Relaxed structures: P6/mmm MgB2(10-10) on Fm-3m Cu(100)

6 cells of MgB2(10-10) on 10 of Cu(100), with [2-42-3] along [010]; the film is strained by +1.3% and −2.1% in the plane and +0.0% along its normal. The learned potential PET-MAD placed the film on the substrate, for up to three pairs of terminations. DFT then relaxed up to 6 Å on each side of the interface, with the rest of the substrate held and the rest of the film rigid, and the same atoms of each slab alone.

The interface (60 B, 70 Cu and 30 Mg atoms), relaxed in r2SCAN+rVV10:
160
Lattice="-5.0479 5.0479 0 -7.5718 -5.0479 0 0 0 38.4" pbc="T T F"
Cu -7.572 -2.525 7.15
Cu -5.048 -2.525 7.15
Cu -10.096 -0.001 7.15
Cu -7.572 -0.001 7.15
Cu -5.048 -0.001 7.15
Cu -2.524 -0.001 7.15
Cu -7.572 2.523 7.15
Cu -5.048 2.523 7.15
Cu -2.524 2.523 7.15
Cu -5.048 5.047 7.15
Cu -6.311 -3.787 8.868
Cu -8.834 -1.263 8.868
Cu -6.31 -1.263 8.868
Cu -3.787 -1.263 8.868
Cu -8.834 1.261 8.868
Cu -6.311 1.261 8.868
Cu -3.787 1.261 8.868
Cu -1.263 1.261 8.868
Cu -6.31 3.785 8.868
Cu -3.787 3.785 8.868
Cu -7.571 -5.047 10.646
Cu -10.095 -2.523 10.646
Cu -7.571 -2.523 10.646
Cu -5.047 -2.523 10.646
Cu -10.095 0.001 10.646
Cu -7.571 0.001 10.646
Cu -5.047 0.001 10.646
Cu -2.523 0.001 10.646
Cu -7.571 2.525 10.646
Cu -5.047 2.525 10.646
Cu -6.31 -3.786 12.4
Cu -8.834 -1.262 12.4
Cu -6.31 -1.262 12.4
Cu -3.786 -1.262 12.4
Cu -8.834 1.262 12.4
Cu -6.31 1.262 12.4
Cu -3.786 1.262 12.4
Cu -1.262 1.262 12.4
Cu -6.31 3.786 12.4
Cu -3.786 3.786 12.4
Cu -5.043 -2.536 14.15
Cu -5.055 0.009 14.146
Cu -7.563 -2.553 14.168
Cu -10.084 -2.523 14.177
Cu -10.112 -0.049 14.154
Cu -7.552 -0.03 14.17
Cu -2.534 0.03 14.164
Cu -0.01 0.002 14.177
Cu -7.593 2.549 14.171
Cu -5.033 2.571 14.153
Cu -6.322 -3.825 15.908
Cu -8.781 -1.344 15.935
Cu -3.844 -1.188 15.947
Cu -8.888 1.17 15.856
Cu -6.256 1.339 15.857
Cu -3.773 1.303 15.898
Cu -6.359 3.863 15.92
Cu -6.253 -1.335 15.954
Cu -1.264 1.263 16.052
Cu -3.787 3.787 16.063
Cu -7.886 2.421 17.542
Cu -7.242 0.094 17.571
Cu -7.412 -4.839 17.828
Cu -5.28 -2.83 17.826
Cu -9.755 -0.214 17.78
Cu -4.8 0.319 17.825
Cu -2.702 2.313 17.83
Cu -5.404 2.747 17.777
Cu -7.766 -2.292 18.016
Cu -2.328 -0.236 17.986
B -5.077 -1.252 19.113
B -1.282 1.265 19.117
B -8.136 -0.513 19.208
B -10.952 0.552 19.202
B -4.225 1.986 19.207
B -7.05 3.048 19.202
B -3.56 -1.647 19.742
B -6.584 -0.866 19.76
B -7.377 -4.148 19.891
B -9.524 0.003 19.937
B -2.757 1.639 19.897
B -5.661 2.535 19.934
Mg -7.593 1.269 20.72
Mg -5.479 -2.9 20.801
Mg -8.469 -2.129 20.833
Mg -1.67 -0.385 20.828
Mg -4.66 0.389 20.8
Mg -3.807 3.793 20.768
B -7.384 -4.194 21.692
B -3.58 -1.682 21.663
B -6.562 -0.83 21.665
B -9.508 0.013 21.695
B -2.753 1.681 21.693
B -5.678 2.522 21.693
B -5.07 -1.256 22.499
B -8.012 -0.412 22.525
B -10.964 0.437 22.547
B -4.223 2.099 22.548
B -7.176 2.948 22.522
B -1.283 1.267 22.552
Mg -6.962 -2.518 23.444
Mg -9.912 -1.675 23.449
Mg -3.177 0.005 23.443
Mg -6.125 0.849 23.436
Mg -9.062 1.686 23.437
Mg -5.275 4.21 23.448
B -5.069 -1.257 24.304
B -8.014 -0.415 24.304
B -10.959 0.426 24.304
B -1.284 1.267 24.304
B -4.228 2.109 24.304
B -7.173 2.95 24.304
B -7.383 -4.201 25.19
B -3.597 -1.677 25.19
B -6.542 -0.836 25.19
B -9.486 0.005 25.19
B -2.756 1.688 25.19
B -5.7 2.529 25.19
Mg -5.49 -2.939 26.076
Mg -8.435 -2.098 26.076
Mg -1.704 -0.415 26.076
Mg -4.649 0.426 26.076
Mg -7.593 1.267 26.076
Mg -3.807 3.791 26.076
B -7.383 -4.2 26.961
B -3.597 -1.676 26.961
B -6.541 -0.835 26.961
B -9.486 0.007 26.961
B -2.755 1.689 26.961
B -5.7 2.53 26.961
B -5.069 -1.256 27.819
B -8.013 -0.415 27.819
B -10.958 0.426 27.819
B -1.283 1.268 27.819
B -4.228 2.109 27.819
B -7.172 2.95 27.819
Mg -6.963 -2.517 28.676
Mg -9.908 -1.676 28.676
Mg -3.177 0.007 28.676
Mg -6.122 0.848 28.676
Mg -9.066 1.689 28.676
Mg -5.281 4.213 28.676
B -5.069 -1.256 29.618
B -8.014 -0.414 29.618
B -10.959 0.427 29.618
B -1.284 1.268 29.618
B -4.228 2.11 29.618
B -7.173 2.951 29.618
B -7.382 -4.201 30.385
B -3.597 -1.677 30.385
B -6.541 -0.836 30.385
B -9.486 0.005 30.385
B -2.755 1.688 30.385
B -5.7 2.529 30.385
Mg -5.494 -2.936 31.32
Mg -8.438 -2.094 31.32
Mg -1.708 -0.412 31.32
Mg -4.652 0.429 31.32
Mg -7.597 1.271 31.32
Mg -3.811 3.795 31.32

The strained slab of P6/mmm MgB2(10-10) alone (60 B and 30 Mg atoms), relaxed in r2SCAN+rVV10:
90
Lattice="-5.0479 5.0479 0 -7.5718 -5.0479 0 0 0 25.6" pbc="T T F"
B -5.07 -1.259 6.799
B -8.014 -0.418 6.799
B -10.959 0.423 6.799
B -1.284 1.264 6.799
B -4.228 2.106 6.799
B -7.173 2.947 6.799
B -7.383 -4.204 7.255
B -3.597 -1.68 7.255
B -6.542 -0.839 7.255
B -9.487 0.002 7.255
B -2.756 1.685 7.255
B -5.701 2.526 7.255
Mg -5.491 -2.942 8.299
Mg -8.435 -2.101 8.299
Mg -1.705 -0.418 8.299
Mg -4.649 0.423 8.299
Mg -7.594 1.265 8.299
Mg -3.808 3.789 8.299
B -7.384 -4.204 9.146
B -3.598 -1.68 9.146
B -6.542 -0.839 9.146
B -9.487 0.002 9.146
B -2.756 1.685 9.146
B -5.701 2.526 9.146
B -5.07 -1.26 9.999
B -8.014 -0.418 9.999
B -10.959 0.423 9.999
B -1.284 1.264 9.999
B -4.229 2.106 9.999
B -7.173 2.947 9.999
Mg -6.963 -2.522 10.914
Mg -9.908 -1.68 10.914
Mg -3.177 0.002 10.914
Mg -6.122 0.844 10.914
Mg -9.066 1.685 10.914
Mg -5.28 4.209 10.914
B -5.07 -1.26 11.776
B -8.015 -0.418 11.776
B -10.959 0.423 11.776
B -1.284 1.264 11.776
B -4.229 2.105 11.776
B -7.173 2.947 11.776
B -7.384 -4.204 12.662
B -3.598 -1.681 12.662
B -6.542 -0.839 12.662
B -9.487 0.002 12.662
B -2.756 1.685 12.662
B -5.701 2.526 12.662
Mg -5.491 -2.943 13.548
Mg -8.435 -2.101 13.548
Mg -1.705 -0.418 13.548
Mg -4.65 0.423 13.548
Mg -7.594 1.264 13.548
Mg -3.808 3.788 13.548
B -7.383 -4.203 14.433
B -3.597 -1.679 14.433
B -6.542 -0.838 14.433
B -9.486 0.003 14.433
B -2.756 1.686 14.433
B -5.701 2.527 14.433
B -5.069 -1.259 15.291
B -8.014 -0.418 15.291
B -10.959 0.423 15.291
B -1.284 1.265 15.291
B -4.228 2.106 15.291
B -7.173 2.947 15.291
Mg -6.964 -2.52 16.148
Mg -9.909 -1.679 16.148
Mg -3.178 0.004 16.148
Mg -6.123 0.845 16.148
Mg -9.067 1.686 16.148
Mg -5.281 4.21 16.148
B -5.07 -1.259 17.09
B -8.015 -0.417 17.09
B -10.959 0.424 17.09
B -1.284 1.265 17.09
B -4.229 2.107 17.09
B -7.173 2.948 17.09
B -7.383 -4.205 17.857
B -3.597 -1.681 17.857
B -6.542 -0.839 17.857
B -9.486 0.002 17.857
B -2.756 1.685 17.857
B -5.701 2.526 17.857
Mg -5.494 -2.939 18.792
Mg -8.439 -2.098 18.792
Mg -1.708 -0.415 18.792
Mg -4.653 0.426 18.792
Mg -7.598 1.268 18.792
Mg -3.812 3.792 18.792
